Relaxed surfaces of TbLu3Br6 (P2/m)

Miller indices refer to the conventional cell with roughly a = 13.0 Å, b = 3.8 Å, c = 13.3 Å, beta = 89.6°. A slab's termination, or an adsorbate's site, needn't be the most stable one. Unless it was free, the lattice is the bulk crystal's, which may come from another functional.

A (010) slab (36 Br, 18 Lu and 6 Tb atoms), relaxed in r2SCAN+rVV10 with the first 28 atoms held:
60
Lattice="12.9955 0 0 0.1914 13.3554 0 0 0 26.8376" pbc="T T F"
Tb 12.109 1.452 11.509
Br 3.882 2.33 11.509
Br 10.397 4.332 11.509
Lu 5.729 5.324 11.509
Lu 7.458 8.032 11.509
Br 2.79 9.023 11.509
Br 9.304 11.026 11.509
Tb 1.078 11.903 11.509
Br 9.886 1.229 13.419
Lu 2.111 1.293 13.419
Br 0.324 3.333 13.419
Br 6.757 3.423 13.419
Lu 8.625 5.382 13.419
Br 3.569 5.453 13.419
Br 9.618 7.902 13.419
Lu 4.562 7.974 13.419
Br 6.429 9.932 13.419
Br 12.863 10.023 13.419
Br 3.301 12.126 13.419
Lu 11.076 12.063 13.419
Tb 12.109 1.452 15.328
Br 3.882 2.33 15.328
Br 10.397 4.332 15.328
Lu 5.729 5.324 15.328
Lu 7.458 8.032 15.328
Br 2.79 9.023 15.328
Br 9.304 11.026 15.328
Tb 1.078 11.903 15.328
Br 1.49 0.96 7.042
Br 11.697 12.396 7.042
Br 10.213 4.115 7.683
Br 2.974 9.241 7.683
Tb 11.804 1.819 8.062
Tb 1.382 11.536 8.062
Br 9.582 1.033 9.633
Br 0.455 3.536 9.594
Br 6.737 3.459 9.588
Br 3.601 5.519 9.56
Br 9.586 7.836 9.56
Br 12.732 9.82 9.594
Br 6.45 9.896 9.588
Br 3.605 12.322 9.633
Lu 1.978 1.271 9.842
Lu 8.557 5.393 9.754
Lu 4.63 7.962 9.754
Lu 11.208 12.085 9.842
Lu 1.972 1.223 16.953
Lu 11.215 12.132 16.953
Lu 8.452 5.47 17.079
Lu 4.735 7.886 17.079
Br 6.796 3.22 17.271
Br 3.359 5.456 17.267
Br 9.828 7.9 17.267
Br 6.39 10.135 17.271
Br 10.01 1.152 17.451
Br 0.277 3.167 17.469
Br 12.91 10.189 17.469
Br 3.177 12.204 17.451
Lu 5.726 5.339 18.838
Lu 7.461 8.016 18.838

A (110) slab (48 Br, 24 Lu and 8 Tb atoms), relaxed in r2SCAN+rVV10 with the first 30 atoms held:
80
Lattice="13.5451 0 0 0.1836 13.3555 0 0 0 29.918" pbc="T T F"
Br 10.023 1.233 12.245
Br 3.725 2.334 12.38
Lu 11.165 12.068 12.537
Lu 5.496 5.33 12.889
Br 12.88 10.03 13.049
Br 13.317 3.341 13.205
Lu 7.156 8.04 13.365
Lu 1.487 1.302 13.717
Br 8.927 11.036 13.874
Br 2.629 12.137 14.009
Br 2.886 5.465 14.111
Br 9.975 4.344 14.209
Lu 3.838 7.986 14.381
Tb 11.618 1.466 14.703
Br 5.63 9.947 14.9
Br 5.945 3.438 15.018
Tb 13.502 11.919 15.215
Lu 7.737 5.399 15.537
Br 1.599 9.041 15.709
Br 8.689 7.92 15.807
Br 8.946 1.248 15.909
Br 2.648 2.349 16.044
Lu 10.088 12.083 16.201
Lu 4.419 5.345 16.553
Br 11.803 10.045 16.713
Br 12.24 3.355 16.869
Lu 6.079 8.055 17.029
Lu 0.41 1.317 17.381
Br 7.85 11.051 17.538
Br 1.552 12.152 17.673
Br 7.822 4.075 7.288
Br 2.98 0.707 7.461
Br 10.797 7.92 8.204
Tb 2.186 11.56 8.161
Br 3.767 9.17 8.315
Br 11.333 1.203 8.399
Lu 9.725 5.523 8.519
Lu 12.46 12.127 8.942
Lu 6.751 5.666 9.349
Br 0.911 3.315 9.518
Br 0.344 9.873 9.592
Lu 8.406 8.219 9.805
Br 10.078 10.973 10.063
Lu 2.44 1.252 10.16
Br 4.052 5.537 10.352
Br 3.775 12.153 10.53
Br 11.074 4.334 10.559
Lu 4.947 8.119 10.673
Tb 12.671 1.532 10.965
Br 6.986 3.491 11.258
Br 6.748 10.052 11.276
Tb 1.031 11.929 11.598
Lu 8.82 5.39 11.953
Br 2.676 9.05 12.085
Br 9.84 7.899 12.229
Br 1.735 5.486 17.689
Br 8.899 4.335 17.833
Lu 2.755 7.995 17.965
Tb 10.544 1.456 18.32
Br 4.827 3.333 18.642
Br 4.589 9.894 18.66
Tb 12.449 11.853 18.953
Lu 6.628 5.266 19.245
Br 7.8 1.232 19.388
Br 0.501 9.051 19.359
Br 7.523 7.848 19.567
Lu 9.135 12.134 19.759
Br 1.497 2.412 19.855
Lu 3.169 5.167 20.113
Br 11.231 3.512 20.326
Br 10.664 10.07 20.4
Lu 4.824 7.719 20.569
Lu 12.66 1.258 20.977
Lu 1.85 7.862 21.399
Br 0.242 12.183 21.519
Br 7.808 4.215 21.603
Br 0.778 5.465 21.714
Tb 9.389 1.826 21.757
Br 8.595 12.678 22.457
Br 3.753 9.31 22.63

A (212) slab (48 Br, 24 Lu and 8 Tb atoms), relaxed in r2SCAN+rVV10 with the first 24 atoms held:
80
Lattice="15.0741 0 0 4.0355 14.848 0 0 0 27.4726" pbc="T T F"
Lu 10.3 8.45 11.761
Lu 6.836 8.32 11.896
Lu 10.339 5.089 12.615
Lu 6.874 4.959 12.751
Br 4.34 8.937 13.027
Br 5.749 12.334 13.136
Br 4.045 4.834 13.304
Tb 17.938 11.907 13.506
Br 3.347 1.236 13.562
Br 8.446 9.668 13.603
Br 15.928 9.764 13.613
Lu 14.387 11.995 13.69
Lu 4.888 14.824 13.782
Br 14.386 2.207 13.859
Br 6.793 2.302 13.87
Br 11.892 10.735 13.91
Tb 12.375 0.064 13.967
Br 11.194 7.136 14.169
Br 13.526 14.484 14.337
Br 10.899 3.033 14.445
Lu 8.365 7.012 14.722
Lu 4.9 6.881 14.857
Lu 8.403 3.65 15.577
Lu 4.939 3.52 15.712
Br 5.002 12.893 7.622
Br 12.988 8.623 7.686
Br 10.44 5.393 7.844
Lu 14.347 0.054 7.939
Br 10.462 11.533 7.864
Br 15.876 13.654 7.94
Tb 15.865 3.097 8.199
Br 14.616 5.612 8.211
Br 3.509 2.536 8.476
Br 13.085 2.405 8.556
Lu 8.879 9.834 9.354
Lu 12.213 6.592 9.518
Lu 12.106 10.25 9.606
Lu 8.867 6.436 9.843
Br 6.287 10.418 10.058
Br 7.765 13.879 10.218
Br 5.994 6.187 10.305
Tb 4.921 13.31 10.495
Br 17.911 11.21 10.631
Lu 16.384 13.436 10.671
Lu 2.638 1.372 10.871
Br 8.645 3.707 10.897
Br 13.695 12.228 10.871
Br 1.16 3.677 11.038
Tb 14.291 1.465 11.053
Br 11.386 1.015 11.399
Br 12.771 4.535 11.405
Br 13.225 8.4 11.388
Br 2.014 3.57 16.085
Br 2.468 7.435 16.067
Br 3.853 10.955 16.073
Br 14.079 8.294 16.435
Tb 16.022 10.505 16.42
Br 6.594 8.263 16.575
Lu 12.601 10.599 16.602
Br 5.58 14.591 16.602
Br 12.402 0.761 16.842
Lu 17.965 13.383 16.802
Tb 14.354 13.508 16.978
Br 9.245 5.784 17.167
Br 11.509 12.94 17.254
Br 8.953 1.553 17.415
Lu 6.372 5.534 17.63
Lu 3.133 1.721 17.867
Lu 3.026 5.378 17.955
Lu 6.36 2.137 18.119
Br 17.228 9.565 18.916
Br 11.73 9.434 18.997
Br 15.697 6.358 19.261
Tb 14.448 8.873 19.274
Lu 15.966 11.917 19.533
Br 18.473 13.165 19.533
Br 4.777 0.437 19.609
Br 4.799 6.578 19.629
Br 2.251 3.347 19.786
Br 14.273 13.926 19.851

A (210) slab (48 Br, 24 Lu and 8 Tb atoms), relaxed in r2SCAN+rVV10 with the first 32 atoms held:
80
Lattice="13.3568 0 0 -0.1862 15.0729 0 0 0 28.3365" pbc="T T F"
Lu 5.319 2.866 11.915
Lu 1.137 10.366 11.936
Lu 5.219 6.33 12.094
Tb 1.253 13.919 12.062
Br 7.853 2.042 12.399
Br 11.986 9.474 12.46
Br 1.185 1.728 12.584
Br 5.318 9.16 12.645
Lu 7.952 4.872 12.95
Tb 11.731 12.356 12.982
Lu 12.034 0.836 13.108
Lu 7.852 8.336 13.129
Br 10.972 3.318 13.864
Br 8.876 10.844 13.87
Br 9.833 14.343 14.028
Br 9.837 6.75 14.062
Br 3.333 6.387 14.275
Br 3.151 13.867 14.308
Br 4.295 2.293 14.467
Br 2.199 9.82 14.472
Lu 5.319 4.801 15.207
Lu 1.137 12.302 15.228
Tb 1.439 0.782 15.355
Lu 5.219 8.265 15.386
Br 7.853 3.977 15.692
Br 11.986 11.409 15.753
Br 1.185 3.664 15.876
Br 5.318 11.096 15.937
Lu 7.952 6.808 16.243
Tb 11.731 14.291 16.274
Lu 12.034 2.771 16.401
Lu 7.852 10.271 16.422
Br 2.967 10.098 7.342
Br 3.448 2.66 7.434
Br 2.549 6.172 7.734
Br 3.917 13.761 7.715
Br 7.738 0.593 8.317
Br 12.153 7.827 8.408
Lu 5.102 1.034 8.745
Lu 1.385 8.465 8.738
Tb 1.43 12.082 8.691
Lu 4.973 4.579 8.765
Br 0.979 14.95 9.287
Br 5.35 7.405 9.399
Lu 7.673 3.049 9.592
Tb 11.954 10.428 9.603
Lu 7.775 6.402 9.931
Lu 11.937 13.922 9.911
Br 10.966 1.303 10.466
Br 8.969 8.844 10.455
Br 9.895 12.328 10.639
Br 9.776 4.763 10.688
Br 3.283 4.462 11.031
Br 3.173 11.925 11
Br 4.267 0.342 11.237
Br 2.209 7.86 11.247
Br 10.961 5.277 17.09
Br 8.904 12.795 17.099
Br 9.997 1.212 17.337
Br 9.887 8.675 17.306
Br 3.395 8.374 17.648
Br 3.276 0.809 17.697
Br 4.202 4.294 17.882
Br 2.205 11.835 17.871
Lu 5.396 6.736 18.405
Lu 1.048 14.288 18.425
Tb 1.217 2.709 18.733
Lu 5.497 10.088 18.745
Br 7.821 5.732 18.937
Br 12.005 13.261 19.05
Tb 11.741 1.056 19.646
Lu 11.785 4.672 19.598
Lu 8.197 8.559 19.572
Lu 8.069 12.104 19.592
Br 1.018 5.31 19.928
Br 5.433 12.545 20.019
Br 10.622 6.965 20.602
Br 9.067 14.449 20.622
Br 9.722 10.477 20.902
Br 10.204 3.039 20.995

A (012) slab (48 Br, 24 Lu and 8 Tb atoms), relaxed in r2SCAN+rVV10 with the first 40 atoms held:
80
Lattice="12.9955 0 0 0.1914 15.3855 0 0 0 29.8616" pbc="T T F"
Br 10.397 3.761 12.109
Br 9.304 11.467 12.117
Br 9.886 0.119 12.226
Br 9.618 7.808 12.223
Lu 2.111 0.174 12.257
Lu 4.562 7.87 12.259
Lu 5.729 4.621 12.601
Tb 1.078 12.229 12.552
Br 6.429 9.57 13.231
Br 0.324 1.945 13.27
Br 6.757 2.023 13.315
Br 12.863 9.648 13.276
Lu 7.458 6.972 13.945
Tb 12.301 14.75 13.994
Lu 8.625 3.724 14.287
Br 3.569 3.786 14.323
Lu 11.076 11.419 14.289
Br 3.301 11.474 14.321
Br 3.882 0.126 14.43
Br 2.79 7.833 14.438
Br 10.397 1.865 15.424
Br 9.304 9.571 15.432
Br 9.618 5.911 15.539
Br 10.077 13.608 15.541
Lu 4.562 5.974 15.574
Lu 2.302 13.663 15.573
Lu 5.729 2.725 15.916
Tb 1.078 10.333 15.867
Br 6.429 7.674 16.547
Br 0.324 0.049 16.585
Br 6.757 0.127 16.63
Br 12.863 7.752 16.591
Lu 7.458 5.076 17.261
Tb 12.301 12.854 17.309
Lu 8.625 1.828 17.603
Br 3.569 1.89 17.638
Lu 11.076 9.523 17.604
Br 3.301 9.578 17.636
Br 4.074 13.616 17.745
Br 2.79 5.936 17.753
Br 2.25 0.141 7.212
Br 3.821 7.659 7.507
Br 3.811 3.887 7.824
Br 2.911 11.707 7.884
Lu 2.301 2.074 9.038
Br 12.899 3.29 8.989
Lu 4.467 9.727 9.078
Tb 1.247 13.925 9.221
Lu 5.672 6.527 9.254
Br 6.632 11.273 9.519
Br 12.813 11.482 9.911
Br 6.79 3.907 9.958
Lu 7.356 8.792 10.564
Tb 12.16 1.164 10.696
Br 3.555 5.667 11.026
Br 3.99 1.948 11.143
Lu 8.527 5.625 11.069
Lu 11.19 13.282 11.089
Br 3.382 13.362 11.081
Br 2.728 9.695 11.171
Br 10.458 0.002 18.691
Br 9.197 7.749 18.719
Br 9.632 4.03 18.836
Lu 4.659 4.072 18.793
Br 9.996 11.721 18.781
Lu 2.188 11.8 18.772
Tb 1.027 8.533 19.166
Lu 5.83 0.905 19.298
Br 6.396 5.79 19.903
Br 0.565 13.601 19.951
Br 6.747 13.81 20.343
Lu 7.515 3.17 20.608
Tb 12.131 11.158 20.641
Lu 10.886 7.623 20.824
Lu 8.911 15.356 20.784
Br 0.288 6.407 20.872
Br 9.376 5.81 22.037
Br 10.467 13.375 21.977
Br 9.366 2.039 22.354
Br 10.937 9.556 22.65
